Sc7Pd2Te2 (Imm2)

Sc7Pd2Te2 was built from Sc7Ni2Te2 (Imm2; itself a constructed crystal) by replacing Ni by Pd.

The geometry is from PBEsol (our DFT code, 420 eV cutoff) under symmetry constraints. Single-point runs followed with r2SCAN (VASP). Values from the hybrid HSE06 (our DFT code) and the machine-learned potential PET-OMat-S follow a separate relaxation.

Computing times, on virtual CPUs of a shared AMD EPYC server
Method | k-points | One run
PBEsol (our DFT code) | 9×9×9 | 2.1 min on 4 CPUs
r2SCAN (VASP) | 9×9×9 | not given
HSE06 (our DFT code) | 9×9×9 | 3.2 min on 16 CPUs
PET-OMat-S | n/a | under 1 s on 1 CPU
One run is the wall time to compute the 11-atom cell from scratch, at fixed geometry with those k-points, plus any analysis of its bands, orbitals and charges, which differs between methods.

HSE06 tends to make a metal's bands too wide and its moments too large, so a GGA is often nearer to measurement. The density of states is a broadened average over interpolated bands, and can be 20% or more from the value at the Fermi level itself.

Orthorhombic, Imm2 (No. 44), with a = 3.717 Å, b = 14.438 Å, c = 8.918 Å
Sc 2a (0, 0, 0.002), 4d (0, 0.1290, 0.417), 4d (0, 0.3170, 0.630), 4d (0, 0.3560, 0.266)
Pd 4d (0, 0.2355, 0.937)
Te 2a (0, 0, 0.666), 2b (1/2, 0, 0.265)

At 0 K, PET-OMat-S finds no imaginary vibration in a supercell of 22 atoms.

Method | Formation energy (eV/atom) | Volume per atom (Å³) | Bulk modulus (GPa) | Density of states within 0.4 eV of E_F (states/eV per atom)
PBEsol | −0.809 | 21.76 | n/a | 0.99
HSE06 | −0.920 | 22.53 | n/a | 0.63
PET-OMat-S | −0.780 | 22.71 | 74 | n/a
r2SCAN | n/a | n/a | n/a | 0.86

It has no band gap in PBEsol, and the states at the Fermi level are mainly Sc d. It has none in HSE06 either.